Relaxed structures from a DFT study of these cases:
- tetrakis(tert-butoxo)hafnium adsorbed on a full inhibitor layer of aniline (bound by aniline → C6H6N* + ½ H2; 1.9 per nm²) on bare Ru(0001)
- the reaction Hf(OtBu)4 → Hf(OtBu)3* + OtBu* (Hf(OtBu)4 = tetrakis(tert-butoxo)hafnium) at a full inhibitor layer of aniline (bound by aniline → C6H6N* + ½ H2; 1.9 per nm²) on bare Ru(0001)
- the reaction [C6H5N]H* + Hf(OtBu)4 → [C6H5N]Hf(OtBu)3* + tBuOH (Hf(OtBu)4 = tetrakis(tert-butoxo)hafnium) at a full inhibitor layer of aniline (bound by aniline → C6H6N* + ½ H2; 1.9 per nm²) on bare Ru(0001)
- the reaction Hf(OtBu)4 → C16H35HfO4* + H* (by C-H scission; Hf(OtBu)4 = tetrakis(tert-butoxo)hafnium) at a full inhibitor layer of aniline (bound by aniline → C6H6N* + ½ H2; 1.9 per nm²) on bare Ru(0001)
- tetrakis(tert-butoxo)hafnium adsorbed on a full inhibitor layer of aniline (bound by aniline → C6H6N* + ½ H2; 1.9 per nm²), less one molecule per cell, on bare Ru(0001)
- the reaction Hf(OtBu)4 → Hf(OtBu)3* + OtBu* (Hf(OtBu)4 = tetrakis(tert-butoxo)hafnium) at a full inhibitor layer of aniline (bound by aniline → C6H6N* + ½ H2; 1.9 per nm²), less one molecule per cell, on bare Ru(0001)

They can include metastable forms and reference structures, such as a clean host or a free molecule. Learned potentials proposed many of the starting structures, and made any amorphous part.

A slab (C34H54HfN3O4Ru100), relaxed in r2SCAN+rVV10 with the first 50 atoms held:
196
Lattice="13.485 0 0 -6.7425 11.6784 0 0 0 30" pbc="T T F"
Ru 0 1.557 6
Ru 2.697 1.557 6
Ru 5.394 1.557 6
Ru 8.091 1.557 6
Ru 10.788 1.557 6
Ru -1.349 3.893 6
Ru 1.348 3.893 6
Ru 4.045 3.893 6
Ru 6.742 3.893 6
Ru 9.439 3.893 6
Ru -2.697 6.229 6
Ru 0 6.229 6
Ru 2.697 6.229 6
Ru 5.394 6.229 6
Ru 8.091 6.229 6
Ru -4.046 8.564 6
Ru -1.349 8.564 6
Ru 1.348 8.564 6
Ru 4.045 8.564 6
Ru 6.742 8.564 6
Ru -5.394 10.9 6
Ru -2.697 10.9 6
Ru 0 10.9 6
Ru 2.697 10.9 6
Ru 5.394 10.9 6
Ru 1.348 0.779 8.126
Ru 4.045 0.779 8.126
Ru 6.742 0.779 8.126
Ru 9.439 0.779 8.126
Ru 12.136 0.779 8.126
Ru 0 3.114 8.126
Ru 2.697 3.114 8.126
Ru 5.394 3.114 8.126
Ru 8.091 3.114 8.126
Ru 10.788 3.114 8.126
Ru -1.349 5.45 8.126
Ru 1.348 5.45 8.126
Ru 4.045 5.45 8.126
Ru 6.742 5.45 8.126
Ru 9.439 5.45 8.126
Ru -2.697 7.786 8.126
Ru 0 7.786 8.126
Ru 2.697 7.786 8.126
Ru 5.394 7.786 8.126
Ru 8.091 7.786 8.126
Ru -4.046 10.121 8.126
Ru -1.349 10.121 8.126
Ru 1.348 10.121 8.126
Ru 4.045 10.121 8.126
Ru 6.742 10.121 8.126
Ru 2.695 1.562 10.239
Ru -1.35 3.891 10.229
Ru 1.351 3.901 10.248
Ru 4.054 3.886 10.248
Ru 9.437 3.898 10.246
Ru 5.398 6.231 10.218
Ru -1.343 8.557 10.242
Ru 4.041 8.57 10.242
Ru 6.749 8.565 10.245
Ru -2.692 10.908 10.224
Ru 5.402 1.546 10.278
Ru -0.003 1.555 10.255
Ru 8.097 1.556 10.261
Ru 10.797 1.559 10.262
Ru 6.744 3.879 10.251
Ru -2.704 6.23 10.258
Ru 0.008 6.217 10.265
Ru 2.696 6.234 10.257
Ru 8.084 6.235 10.272
Ru -4.043 8.561 10.262
Ru 1.352 8.567 10.253
Ru -5.388 10.903 10.254
Ru 0.004 10.914 10.264
Ru 2.701 10.915 10.259
Ru 5.4 10.901 10.257
Ru 12.163 0.726 12.309
Ru 1.353 0.773 12.293
Ru 4.033 0.823 12.341
Ru 9.448 0.763 12.304
Ru 0.04 3.081 12.331
Ru 2.709 3.118 12.273
Ru 5.412 3.113 12.307
Ru 8.106 3.092 12.28
Ru 4.05 5.438 12.299
Ru 6.77 5.407 12.324
Ru 9.442 5.447 12.291
Ru -1.357 5.485 12.321
Ru -2.681 7.778 12.293
Ru 0.035 7.803 12.276
Ru 2.671 7.836 12.297
Ru 5.387 7.83 12.316
Ru -4.049 10.121 12.319
Ru -1.311 10.09 12.309
Ru 1.398 10.099 12.289
Ru 4.044 10.163 12.292
Ru 6.727 10.156 12.283
Ru 6.787 0.808 12.408
Ru 10.77 3.109 12.359
Ru 1.364 5.473 12.361
Ru 8.109 7.784 12.354
C 2.929 0.056 14.426
C -1.065 2.498 14.419
C 0.006 4.745 14.449
C 5.49 4.844 14.386
C 4.257 5.576 14.421
C 4.315 7.009 14.376
C 6.801 6.967 14.441
C 5.56 7.719 14.446
C -2.723 9.534 14.382
C -1.42 10.156 14.445
C 4.202 0.714 14.479
C 11.104 3.078 14.503
C 0.12 3.299 14.461
C -2.48 4.502 14.464
C -1.312 5.348 14.477
N 1.156 5.471 14.497
C 6.754 5.518 14.466
N 7.975 7.657 14.495
C -3.926 10.304 14.467
C -1.336 11.597 14.469
N 6.613 0.566 14.638
H 3.408 7.553 14.648
H 2.049 0.635 14.715
H 12.518 1.447 14.688
H 5.472 3.798 14.709
H 0.946 6.442 14.734
H -2.788 8.478 14.658
H 0.628 11.559 14.696
H 10.059 4.953 14.762
H 3.352 5.125 14.81
H 8.728 7.017 14.752
H -4.822 9.828 14.849
H 4.292 1.7 14.915
H 10.304 2.481 14.935
H 1.038 2.892 14.873
H 7.604 4.988 14.882
H -1.396 6.345 14.901
H 5.591 8.718 14.869
H -0.592 9.6 14.874
H 2.452 9.909 14.904
H 4.333 11.495 15.059
H 3.195 3.4 15.854
C 2.397 9.841 15.999
O 8.815 0.526 16.215
C 4.329 11.408 16.152
H 2.99 8.98 16.322
H 1.358 9.667 16.29
H 5.008 10.6 16.437
H 8.992 3.732 16.47
H 11.444 0.661 16.585
C 2.908 11.135 16.633
O 5.563 2.573 16.651
H 2.958 1.929 16.817
H 4.958 5.188 16.76
Hf 7.04 1.217 16.919
C 3.21 2.992 16.868
H -2.78 10.185 16.998
H -0.716 8.772 17.079
H 7.659 4.633 17.221
H 2.437 3.503 17.446
C 8.68 4.279 17.367
C 4.59 3.171 17.507
H 9.342 5.142 17.483
C 4.894 4.657 17.707
O -0.527 11.353 17.698
H 10.508 2.316 17.831
C -0.598 8.998 18.141
C -2.679 10.367 18.069
H 5.838 4.776 18.237
C 2.902 10.984 18.157
H 4.11 5.124 18.308
H -3.147 11.325 18.298
O 7.903 2.238 18.35
H 0.464 8.975 18.387
H 3.529 10.141 18.459
C -1.203 10.364 18.461
H 1.888 10.804 18.519
H 10.019 0.207 18.635
C 8.761 3.341 18.574
H -3.221 9.585 18.606
C 10.199 2.852 18.73
H -1.102 8.218 18.715
H 4.347 1.441 18.777
C 4.59 2.498 18.88
H 10.877 3.696 18.884
H 5.572 2.585 19.349
H 3.846 2.957 19.535
H 10.283 2.183 19.588
C 8.314 4.053 19.848
H 7.288 4.412 19.751
C -1.02 10.683 19.942
H 8.96 4.905 20.069
H 0.041 10.691 20.196
H -1.435 11.663 20.178
H -1.52 9.936 20.561
H 8.353 3.359 20.69

A slab (C34H54HfN3O4Ru100), relaxed in r2SCAN+rVV10 with the first 50 atoms held:
196
Lattice="13.485 0 0 -6.7425 11.6784 0 0 0 30" pbc="T T F"
Ru 0 1.557 6
Ru 2.697 1.557 6
Ru 5.394 1.557 6
Ru 8.091 1.557 6
Ru 10.788 1.557 6
Ru -1.349 3.893 6
Ru 1.348 3.893 6
Ru 4.045 3.893 6
Ru 6.742 3.893 6
Ru 9.439 3.893 6
Ru -2.697 6.229 6
Ru 0 6.229 6
Ru 2.697 6.229 6
Ru 5.394 6.229 6
Ru 8.091 6.229 6
Ru -4.046 8.564 6
Ru -1.349 8.564 6
Ru 1.348 8.564 6
Ru 4.045 8.564 6
Ru 6.742 8.564 6
Ru -5.394 10.9 6
Ru -2.697 10.9 6
Ru 0 10.9 6
Ru 2.697 10.9 6
Ru 5.394 10.9 6
Ru 1.348 0.779 8.126
Ru 4.045 0.779 8.126
Ru 6.742 0.779 8.126
Ru 9.439 0.779 8.126
Ru 12.136 0.779 8.126
Ru 0 3.114 8.126
Ru 2.697 3.114 8.126
Ru 5.394 3.114 8.126
Ru 8.091 3.114 8.126
Ru 10.788 3.114 8.126
Ru -1.349 5.45 8.126
Ru 1.348 5.45 8.126
Ru 4.045 5.45 8.126
Ru 6.742 5.45 8.126
Ru 9.439 5.45 8.126
Ru -2.697 7.786 8.126
Ru 0 7.786 8.126
Ru 2.697 7.786 8.126
Ru 5.394 7.786 8.126
Ru 8.091 7.786 8.126
Ru -4.046 10.121 8.126
Ru -1.349 10.121 8.126
Ru 1.348 10.121 8.126
Ru 4.045 10.121 8.126
Ru 6.742 10.121 8.126
Ru 2.694 1.56 10.24
Ru -1.351 3.892 10.224
Ru 1.348 3.899 10.248
Ru 4.048 3.891 10.238
Ru 6.747 3.878 10.244
Ru 9.438 3.894 10.248
Ru 5.398 6.232 10.22
Ru -1.344 8.56 10.24
Ru 4.044 8.56 10.25
Ru 6.747 8.56 10.243
Ru -2.694 10.904 10.226
Ru 5.393 1.549 10.27
Ru 10.783 1.545 10.268
Ru -0.004 1.552 10.257
Ru 8.11 1.55 10.28
Ru -2.701 6.234 10.255
Ru 0.004 6.218 10.265
Ru 2.695 6.235 10.259
Ru 8.086 6.235 10.265
Ru -4.041 8.566 10.264
Ru 1.35 8.569 10.26
Ru -5.386 10.901 10.254
Ru 0.003 10.912 10.267
Ru 2.694 10.924 10.277
Ru 5.405 10.902 10.251
Ru 12.19 0.738 12.289
Ru 1.339 0.776 12.3
Ru 4.031 0.829 12.333
Ru 0.035 3.093 12.313
Ru 2.704 3.116 12.269
Ru 5.393 3.123 12.29
Ru 8.106 3.107 12.279
Ru 10.773 3.106 12.327
Ru 4.049 5.441 12.299
Ru 6.782 5.396 12.312
Ru -1.364 5.493 12.331
Ru 9.45 5.455 12.287
Ru -2.673 7.79 12.288
Ru 0.036 7.801 12.279
Ru 2.665 7.82 12.288
Ru 5.401 7.809 12.328
Ru -4.056 10.125 12.329
Ru -1.306 10.094 12.334
Ru 1.373 10.074 12.292
Ru 4.066 10.129 12.29
Ru 6.749 10.15 12.273
Ru 9.445 0.732 12.427
Ru 6.743 0.847 12.355
Ru 1.365 5.465 12.357
Ru 8.125 7.773 12.353
H 4.037 9.79 14.263
C -1.238 2.561 14.408
C 0 3.29 14.444
C -2.522 4.645 14.427
C -0.027 4.74 14.448
C 5.46 4.823 14.356
C 4.262 5.609 14.427
C 6.884 6.859 14.437
C 4.395 7.038 14.423
C -2.63 9.556 14.401
C -3.9 11.656 14.423
C 5.33 0.04 14.458
O 9.228 0.458 14.505
C 4.066 0.732 14.48
C 10.974 3.213 14.474
C -1.308 5.416 14.484
N 1.159 5.41 14.507
C 6.77 5.418 14.453
N 8.067 7.531 14.5
C 5.68 7.666 14.454
C -3.894 10.228 14.485
C -1.377 10.274 14.466
H 7.378 0.295 14.624
N 6.48 0.818 14.64
H 5.365 3.761 14.608
H 1.917 0.494 14.692
H 12.287 1.509 14.683
H 10.033 5.141 14.71
H 0.984 6.391 14.732
H 8.823 6.874 14.695
H 3.524 7.62 14.728
H -2.614 8.501 14.685
H 5.058 11.235 14.677
H 3.334 5.185 14.79
H 4.04 1.743 14.873
H 10.117 2.668 14.859
H 0.879 2.816 14.862
H 7.585 4.829 14.862
H -1.336 6.422 14.894
H 5.808 8.653 14.873
H 1.745 9.617 14.889
H -4.752 9.676 14.851
H -0.514 9.787 14.903
C 4.285 10.556 15.039
C 3.019 11.258 15.476
H 2.781 3.524 15.79
C 1.995 10.169 15.808
H 4.7 9.969 15.864
H 1.091 10.603 16.233
H 10.853 1.132 16.526
H 2.393 9.455 16.536
Hf 6.518 1.833 16.562
C 10.088 0.383 16.739
H 8.739 5.656 16.72
H 2.381 2.097 16.771
C 2.606 3.167 16.806
H 4.459 5.292 16.814
O 7.967 3.062 16.912
H 9.205 0.904 17.108
O 4.925 2.725 17.086
H 10.473 3.861 17.066
H -2.124 10.365 17.129
H 1.732 3.696 17.189
H 7.13 5.486 17.43
H 3.707 11.405 17.536
C 8.196 5.347 17.614
C 3.823 3.412 17.684
H 0.016 9.301 17.693
O 6.618 0.336 17.75
C 4.168 4.894 17.784
H 4.01 0.074 18.039
C 10.008 3.676 18.035
C 8.501 3.892 17.952
H 3.304 5.458 18.142
C -2.169 10.821 18.12
H 10.239 2.656 18.342
H 8.5 6.001 18.435
H 4.99 5.044 18.486
C -0.76 11.092 18.639
C 0.049 9.8 18.662
H 10.442 4.363 18.766
H -2.708 10.145 18.787
H 1.091 10.008 18.91
H 3.334 1.795 19.05
C 3.584 2.855 19.083
H 6.757 3.655 19.211
C 7.837 3.494 19.267
H -0.36 9.119 19.412
H 8.021 2.437 19.474
H 2.754 3.387 19.552
H 4.47 2.992 19.706
C 5.962 0.039 20.028
H 5.439 0.995 20.007
H 8.229 4.083 20.098
H 6.983 0.209 20.377
H -1.284 11.061 20.74

A slab (C34H54HfN3O4Ru100), relaxed in r2SCAN+rVV10 with the first 50 atoms held:
196
Lattice="13.485 0 0 -6.7425 11.6784 0 0 0 30" pbc="T T F"
Ru 0 1.557 6
Ru 2.697 1.557 6
Ru 5.394 1.557 6
Ru 8.091 1.557 6
Ru 10.788 1.557 6
Ru -1.349 3.893 6
Ru 1.348 3.893 6
Ru 4.045 3.893 6
Ru 6.742 3.893 6
Ru 9.439 3.893 6
Ru -2.697 6.229 6
Ru 0 6.229 6
Ru 2.697 6.229 6
Ru 5.394 6.229 6
Ru 8.091 6.229 6
Ru -4.046 8.564 6
Ru -1.349 8.564 6
Ru 1.348 8.564 6
Ru 4.045 8.564 6
Ru 6.742 8.564 6
Ru -5.394 10.9 6
Ru -2.697 10.9 6
Ru 0 10.9 6
Ru 2.697 10.9 6
Ru 5.394 10.9 6
Ru 1.348 0.779 8.126
Ru 4.045 0.779 8.126
Ru 6.742 0.779 8.126
Ru 9.439 0.779 8.126
Ru 12.136 0.779 8.126
Ru 0 3.114 8.126
Ru 2.697 3.114 8.126
Ru 5.394 3.114 8.126
Ru 8.091 3.114 8.126
Ru 10.788 3.114 8.126
Ru -1.349 5.45 8.126
Ru 1.348 5.45 8.126
Ru 4.045 5.45 8.126
Ru 6.742 5.45 8.126
Ru 9.439 5.45 8.126
Ru -2.697 7.786 8.126
Ru 0 7.786 8.126
Ru 2.697 7.786 8.126
Ru 5.394 7.786 8.126
Ru 8.091 7.786 8.126
Ru -4.046 10.121 8.126
Ru -1.349 10.121 8.126
Ru 1.348 10.121 8.126
Ru 4.045 10.121 8.126
Ru 6.742 10.121 8.126
Ru 10.791 1.55 10.243
Ru 2.695 1.555 10.25
Ru -1.346 3.893 10.23
Ru 1.344 3.902 10.25
Ru 4.054 3.889 10.238
Ru 6.748 3.877 10.245
Ru 9.441 3.893 10.247
Ru 5.4 6.226 10.218
Ru -1.344 8.559 10.238
Ru 6.746 8.557 10.249
Ru -2.696 10.907 10.225
Ru 2.694 10.903 10.246
Ru 5.404 10.89 10.248
Ru 5.4 1.546 10.275
Ru -0.002 1.554 10.28
Ru 8.102 1.553 10.279
Ru -2.701 6.235 10.256
Ru 0.002 6.218 10.257
Ru 2.69 6.233 10.255
Ru 8.087 6.233 10.267
Ru -4.045 8.565 10.265
Ru 1.348 8.565 10.252
Ru 4.046 8.558 10.251
Ru -5.385 10.905 10.259
Ru 0.006 10.914 10.266
Ru 9.461 0.74 12.337
Ru 12.151 0.713 12.304
Ru 1.345 0.781 12.314
Ru 4.038 0.829 12.339
Ru 0.033 3.111 12.315
Ru 2.707 3.116 12.267
Ru 5.408 3.126 12.302
Ru 8.127 3.094 12.279
Ru 10.784 3.127 12.327
Ru 4.046 5.444 12.301
Ru 6.787 5.385 12.333
Ru 9.462 5.459 12.287
Ru -2.686 7.804 12.286
Ru 0.039 7.809 12.277
Ru 2.655 7.824 12.288
Ru 5.399 7.799 12.302
Ru -4.057 10.118 12.343
Ru -1.308 10.102 12.311
Ru 1.365 10.076 12.284
Ru 6.754 10.133 12.28
Ru 4.044 10.159 12.298
Ru 6.779 0.827 12.381
Ru -1.378 5.52 12.368
Ru 1.37 5.464 12.354
Ru 8.096 7.784 12.357
O 3.991 11.544 13.948
C 5.646 4.642 14.343
C 2.804 0.022 14.413
C -1.365 2.753 14.438
C -0.063 3.36 14.45
C -2.45 4.957 14.406
C 4.352 5.269 14.432
C 4.293 6.689 14.421
C 6.785 6.853 14.439
C 5.486 7.502 14.429
C -2.774 9.54 14.401
C -1.485 10.206 14.446
C 4.061 0.726 14.484
C 10.918 3.516 14.459
C 0.04 4.807 14.459
N 1.275 5.375 14.515
C 6.857 5.409 14.467
C -1.173 5.598 14.507
N 7.895 7.648 14.507
C -3.996 10.273 14.502
C -1.459 11.647 14.476
H 5.697 3.572 14.586
H 1.901 0.579 14.68
N 6.49 0.651 14.709
H 12.064 1.708 14.704
H 10.155 5.536 14.69
H 3.358 7.146 14.735
H -2.798 8.486 14.689
H 0.519 11.654 14.678
H 3.488 4.719 14.778
H 1.176 6.364 14.751
H 8.695 7.076 14.776
H 3.475 9.151 14.837
H 4.077 1.731 14.89
H 0.764 2.812 14.887
H 10.014 3.092 14.88
H 7.751 4.932 14.853
H -1.095 6.615 14.885
H 5.45 8.467 14.916
H -0.646 9.68 14.893
H -4.887 9.767 14.856
H 2.042 10.098 15.169
H 5.875 10.331 15.213
C 3.897 11.197 15.347
H 9.08 0.966 15.456
C 3.076 9.926 15.489
H 12.602 0.258 15.935
C 5.315 10.992 15.88
H 2.609 3.306 16.014
C 9.927 0.648 16.076
H 10.562 1.518 16.222
H 3.071 9.577 16.524
Hf 6.562 1.724 16.607
H 8.8 5.571 16.75
H 2.423 1.766 16.885
O 7.981 2.997 16.936
H 4.207 5.082 16.938
H 5.297 10.551 16.88
C 2.558 2.844 17.001
H 9.56 0.319 17.051
O 4.924 2.554 17.094
H 10.506 3.788 17.146
H -1.773 10.117 17.059
H 0.618 9.417 17.266
H 7.179 5.439 17.445
H 1.682 3.255 17.509
C 8.241 5.279 17.641
O 6.778 0.255 17.798
C 3.824 3.133 17.797
C 4.064 4.634 17.921
C 8.512 3.819 17.983
C 10.012 3.571 18.094
C -1.786 10.406 18.112
H -2.482 11.238 18.228
C 0.602 9.681 18.325
H 10.211 2.533 18.363
H 3.207 5.115 18.398
H 4.95 4.83 18.528
H 8.551 5.929 18.462
H 1.607 9.987 18.62
C -0.389 10.812 18.57
H -2.157 9.561 18.696
H 10.442 4.216 18.863
H 0.324 8.795 18.899
H 3.556 1.422 19.096
C 3.742 2.494 19.178
H 6.746 3.627 19.217
C 7.819 3.437 19.289
H 7.973 2.376 19.501
H 4.673 2.647 19.727
H 2.927 2.939 19.753
C -0.386 11.226 20.036
H 8.212 4.018 20.126
H 5.673 0.384 20.193
H 0.616 11.534 20.339
H -0.701 10.397 20.672

A slab (C34H54HfN3O4Ru100), relaxed in r2SCAN+rVV10 with the first 50 atoms held:
196
Lattice="13.485 0 0 -6.7425 11.6784 0 0 0 30" pbc="T T F"
Ru 0 1.557 6
Ru 2.697 1.557 6
Ru 5.394 1.557 6
Ru 8.091 1.557 6
Ru 10.788 1.557 6
Ru -1.349 3.893 6
Ru 1.348 3.893 6
Ru 4.045 3.893 6
Ru 6.742 3.893 6
Ru 9.439 3.893 6
Ru -2.697 6.229 6
Ru 0 6.229 6
Ru 2.697 6.229 6
Ru 5.394 6.229 6
Ru 8.091 6.229 6
Ru -4.046 8.564 6
Ru -1.349 8.564 6
Ru 1.348 8.564 6
Ru 4.045 8.564 6
Ru 6.742 8.564 6
Ru -5.394 10.9 6
Ru -2.697 10.9 6
Ru 0 10.9 6
Ru 2.697 10.9 6
Ru 5.394 10.9 6
Ru 1.348 0.779 8.126
Ru 4.045 0.779 8.126
Ru 6.742 0.779 8.126
Ru 9.439 0.779 8.126
Ru 12.136 0.779 8.126
Ru 0 3.114 8.126
Ru 2.697 3.114 8.126
Ru 5.394 3.114 8.126
Ru 8.091 3.114 8.126
Ru 10.788 3.114 8.126
Ru -1.349 5.45 8.126
Ru 1.348 5.45 8.126
Ru 4.045 5.45 8.126
Ru 6.742 5.45 8.126
Ru 9.439 5.45 8.126
Ru -2.697 7.786 8.126
Ru 0 7.786 8.126
Ru 2.697 7.786 8.126
Ru 5.394 7.786 8.126
Ru 8.091 7.786 8.126
Ru -4.046 10.121 8.126
Ru -1.349 10.121 8.126
Ru 1.348 10.121 8.126
Ru 4.045 10.121 8.126
Ru 6.742 10.121 8.126
Ru 2.683 1.564 10.237
Ru -1.346 3.893 10.229
Ru 4.055 3.895 10.249
Ru 5.402 6.225 10.224
Ru -1.346 8.554 10.232
Ru 4.047 8.558 10.248
Ru 6.748 8.558 10.247
Ru -2.702 10.903 10.217
Ru 8.11 1.538 10.267
Ru 10.783 1.545 10.257
Ru -0.007 1.558 10.26
Ru 5.397 1.551 10.256
Ru 1.345 3.903 10.25
Ru 6.751 3.881 10.252
Ru 9.445 3.892 10.253
Ru -2.703 6.235 10.256
Ru 0.006 6.22 10.251
Ru 2.702 6.234 10.256
Ru 8.084 6.233 10.273
Ru -4.047 8.567 10.263
Ru 1.348 8.564 10.254
Ru -5.389 10.906 10.253
Ru 0 10.912 10.255
Ru 2.699 10.905 10.256
Ru 5.397 10.904 10.253
Ru 12.17 0.735 12.293
Ru 1.328 0.779 12.307
Ru 4.019 0.836 12.299
Ru 6.74 0.803 12.345
Ru 0.036 3.111 12.324
Ru 2.7 3.125 12.266
Ru 5.413 3.116 12.289
Ru 8.129 3.092 12.276
Ru 10.799 3.126 12.33
Ru 4.06 5.442 12.317
Ru 6.791 5.385 12.347
Ru -1.372 5.521 12.349
Ru 1.383 5.48 12.346
Ru 9.464 5.462 12.288
Ru -2.687 7.806 12.279
Ru 0.039 7.812 12.27
Ru 2.672 7.814 12.286
Ru 5.404 7.808 12.313
Ru -4.06 10.133 12.326
Ru -1.332 10.102 12.31
Ru 1.321 10.055 12.307
Ru 4.107 10.106 12.308
Ru 6.717 10.157 12.276
Ru 8.11 7.789 12.356
Ru 9.455 0.765 12.475
H 2.668 10.819 13.228
C 2.811 0.072 14.386
C 5.303 0.093 14.404
C 4.046 0.81 14.426
N 6.465 0.808 14.444
C 5.636 4.733 14.421
C 0.109 4.884 14.437
C -2.371 4.989 14.388
C 4.351 6.832 14.438
C 6.844 6.91 14.445
C 5.567 7.601 14.443
C -2.709 9.623 14.44
C -1.451 10.318 14.447
C -1.241 2.798 14.451
C 0.043 3.433 14.453
C 11.024 3.549 14.455
C 4.365 5.405 14.474
N 1.327 5.477 14.498
C 6.868 5.464 14.496
C -1.113 5.66 14.469
N 7.975 7.67 14.497
C -3.954 10.321 14.485
H 1.893 0.604 14.655
C 9.495 0.844 14.663
H 5.671 3.672 14.685
H 10.22 5.545 14.677
H 1.21 6.464 14.738
H 3.432 7.34 14.731
H -2.707 8.573 14.73
H 3.864 9.865 14.651
H 7.216 0.195 14.767
H 10.436 1.344 14.841
H 4.057 1.814 14.842
H 12.217 1.757 14.762
H 3.486 4.892 14.847
H -1.041 6.68 14.838
H 8.763 7.086 14.777
H -4.835 9.803 14.844
H -0.572 9.809 14.827
H 8.698 1.547 14.932
H 0.891 2.921 14.897
H 10.148 3.135 14.935
H 7.755 4.975 14.891
H 5.573 8.59 14.883
H 4.927 11.037 15.459
C 3.99 10.481 15.553
O 1.614 10.569 15.739
C 2.793 11.402 15.717
H -2.634 6.946 16.357
H 4.058 9.8 16.405
H 6.136 1.672 16.829
H -0.519 5.655 16.917
O -0.42 8.321 16.979
H -2.435 11.541 16.954
C 9.642 0.438 17.079
H 10.544 1.053 17.12
H 8.777 1.085 17.231
C -2.613 7.414 17.342
H 4.165 7.723 17.273
H -3.039 8.416 17.26
Hf 0.801 9.799 17.366
H 2.897 6.622 17.829
C 6.026 1.808 17.908
C -0.536 6.108 17.908
C -1.183 7.488 17.866
H 2.963 11.398 17.905
C 4.241 0.052 18.027
H -3.24 6.821 18.012
H 5.285 2.591 18.09
H 3.483 0.821 18.195
C 3.719 7.262 18.156
H 6.982 2.142 18.318
H 0.493 6.19 18.264
O -0.186 11.18 18.258
O 2.192 9.072 18.472
H -2.829 10.814 18.52
C 5.597 0.5 18.569
H -1.084 5.445 18.581
H 4.478 6.636 18.631
H 4.754 9.762 18.617
C 3.211 8.33 19.122
C -1.186 8.098 19.269
H -1.651 9.084 19.26
C 4.334 9.289 19.506
H -0.166 8.197 19.65
H -1.739 7.461 19.963
H 5.136 8.757 20.021
C 5.55 0.649 20.085
H 1.829 6.981 20.099
H 3.954 10.069 20.168
H 4.821 1.407 20.378
C 2.617 7.685 20.371
H 6.531 0.943 20.464
H -1.471 11.379 20.55
H 3.384 7.141 20.925
H 2.192 8.449 21.024
